Relaxed surfaces of NdCuO2 (R-3m)

Miller indices refer to the conventional cell with roughly a = 3.7 Å, c = 17.1 Å. A slab's termination, or an adsorbate's site, needn't be the most stable one. Unless it was free, the lattice is the bulk crystal's, which may come from another functional.

A (11-20) slab (7 Cu, 7 Nd and 14 O atoms), relaxed in r2SCAN:
28
Lattice="6.0683 0 0 -2.3129 6.0628 0 0 0 26.7592" pbc="T T F"
Nd 0 0 7.928
O 0.283 2.247 7.891
Cu 1.878 3.031 7.939
O 3.472 3.816 7.891
Nd -1.156 3.031 9.528
Cu 3.034 0 9.631
O 4.718 0.605 9.622
O -0.963 5.458 9.622
Nd 0 0 11.541
O 0.194 2.381 11.502
Cu 1.878 3.031 11.49
O 3.561 3.682 11.502
Cu 3.034 0 13.38
O 4.712 0.634 13.38
Nd -1.156 3.031 13.38
O -0.957 5.428 13.38
Nd 0 0 15.218
O 0.194 2.381 15.257
Cu 1.878 3.031 15.269
O 3.561 3.682 15.257
Cu 3.034 0 17.128
O 4.718 0.605 17.137
O -0.963 5.458 17.137
Nd -1.156 3.031 17.231
Nd 0 0 18.831
Cu 1.878 3.031 18.82
O 0.283 2.247 18.868
O 3.472 3.816 18.868

A (11-20) slab (10 Cu, 10 Nd and 20 O atoms), relaxed in r2SCAN with the first 16 atoms held:
40
Lattice="6.0683 0 0 -2.3129 6.0628 0 0 0 32.3788" pbc="T T F"
Cu 3.034 0 13.38
O 4.714 0.641 13.38
Nd -1.156 3.031 13.38
O -0.959 5.422 13.38
Nd 0 0 15.253
O 0.198 2.391 15.253
Cu 1.878 3.031 15.253
O 3.558 3.672 15.253
Cu 3.034 0 17.126
O 4.714 0.641 17.126
Nd -1.156 3.031 17.126
O -0.959 5.422 17.126
Nd 0 0 18.999
O 0.198 2.391 18.999
Cu 1.878 3.031 18.999
O 3.558 3.672 18.999
Nd 0 0 7.938
O 0.283 2.247 7.897
Cu 1.878 3.031 7.937
O 3.473 3.815 7.897
Nd -1.156 3.031 9.534
Cu 3.034 0 9.638
O 4.718 0.605 9.63
O -0.963 5.457 9.63
O 0.194 2.384 11.509
Cu 1.878 3.031 11.496
O 3.561 3.679 11.509
Nd 0 0 11.552
Nd -1.156 3.031 20.827
Cu 3.034 0 20.883
O 4.718 0.648 20.87
O -0.962 5.415 20.87
O 0.194 2.426 22.749
Cu 1.878 3.031 22.741
O 3.562 3.637 22.749
Nd 0 0 22.845
Cu 3.034 0 24.442
Nd -1.156 3.031 24.441
O 4.629 0.784 24.482
O -0.874 5.279 24.482
